Relaxed structures: P63/mmc BN(0001) on P21/c As2Se3(010)

10 cells of BN(0001) on 1 of As2Se3(010), with [1-100] along [100]; the film is strained by −0.6% and −3.2% in the plane and −1.2% along its normal. The learned potential PET-MAD placed the film on the substrate, for up to three pairs of terminations. DFT then relaxed up to 6 Å on each side of the interface, with the rest of the substrate held and the rest of the film rigid, and the same atoms of each slab alone.

The strained slab of P63/mmc BN(0001) alone (60 B and 60 N atoms), relaxed in r2SCAN+rVV10:
120
Lattice="4.3063 0 0 -0.1093 12.1222 0 0 0 30.72" pbc="T T F"
B 0.059 1.555 6.804
N 2.932 1.556 6.768
N 0.768 2.793 6.805
B 2.201 2.786 6.839
N 0.79 0.329 6.924
B 2.223 0.332 6.952
B 0.037 4 7.046
N 2.911 4.008 7.024
B -0.028 11.253 7.229
N 2.845 11.253 7.218
N 0.748 5.198 7.352
B 2.18 5.195 7.352
N 0.704 10.065 7.548
B 2.136 10.058 7.536
B 0.016 6.394 7.641
N 2.89 6.392 7.664
N 0.726 7.616 7.833
B 2.158 7.616 7.799
B -0.006 8.846 7.757
N 2.868 8.853 7.787
N 0.106 1.645 10.258
B 2.982 1.65 10.298
N 2.248 2.874 10.324
B 0.839 0.432 10.425
N 2.27 0.425 10.404
B 0.817 2.873 10.357
N 0.084 4.078 10.564
B 2.959 4.08 10.572
N 0.018 11.351 10.674
B 2.894 11.352 10.668
B 0.795 5.278 10.832
N 2.226 5.271 10.848
B 0.752 10.15 10.911
N 2.182 10.151 10.931
B 2.938 6.487 11.03
N 0.062 6.481 11.051
B 0.774 7.709 11.111
N 2.204 7.707 11.127
N 0.041 8.933 11.087
B 2.916 8.935 11.069
N 0.859 0.445 14.191
B 2.286 0.442 14.191
B 0.122 1.654 14.191
N 3.001 1.657 14.191
N 0.837 2.869 14.191
B 2.264 2.866 14.191
B 0.1 4.079 14.191
N 2.979 4.082 14.191
N 0.815 5.294 14.191
B 2.242 5.291 14.191
B 0.078 6.503 14.191
N 2.957 6.506 14.191
N 0.793 7.718 14.191
B 2.22 7.715 14.191
B 0.056 8.927 14.191
N 2.936 8.931 14.191
N 0.771 10.143 14.191
B 2.198 10.14 14.191
B 0.034 11.352 14.191
N 2.914 11.355 14.191
B 0.855 0.446 17.389
N 2.282 0.443 17.389
N 0.118 1.655 17.389
B 2.997 1.659 17.389
B 0.833 2.871 17.389
N 2.26 2.867 17.389
N 0.096 4.079 17.389
B 2.975 4.083 17.389
B 0.811 5.295 17.389
N 2.238 5.292 17.389
N 0.074 6.504 17.389
B 2.953 6.507 17.389
B 0.789 7.72 17.389
N 2.216 7.716 17.389
N 0.052 8.928 17.389
B 2.932 8.932 17.389
B 0.767 10.144 17.389
N 2.195 10.141 17.389
N 0.03 11.353 17.389
B 2.91 11.356 17.389
N 0.865 0.434 20.683
B 2.292 0.431 20.685
B 0.127 1.643 20.685
N 3.007 1.646 20.683
N 0.843 2.858 20.683
B 2.27 2.856 20.685
B 0.106 4.068 20.685
N 2.985 4.071 20.683
N 0.821 5.283 20.683
B 2.248 5.28 20.685
B 0.084 6.492 20.685
N 2.963 6.495 20.683
N 0.799 7.707 20.683
B 2.226 7.704 20.685
B 0.062 8.917 20.685
N 2.941 8.92 20.683
N 0.777 10.132 20.683
B 2.204 10.129 20.685
B 0.04 11.341 20.685
N 2.919 11.344 20.683
B 0.851 0.438 23.984
N 2.277 0.435 23.982
N 0.113 1.647 23.982
B 2.993 1.65 23.984
B 0.829 2.863 23.984
N 2.256 2.859 23.982
N 0.092 4.072 23.982
B 2.971 4.075 23.984
B 0.807 5.287 23.984
N 2.234 5.284 23.982
N 0.07 6.496 23.982
B 2.949 6.499 23.984
B 0.785 7.712 23.984
N 2.212 7.708 23.982
N 0.048 8.92 23.982
B 2.927 8.924 23.984
B 0.763 10.136 23.984
N 2.19 10.133 23.982
N 0.026 11.345 23.982
B 2.905 11.348 23.984
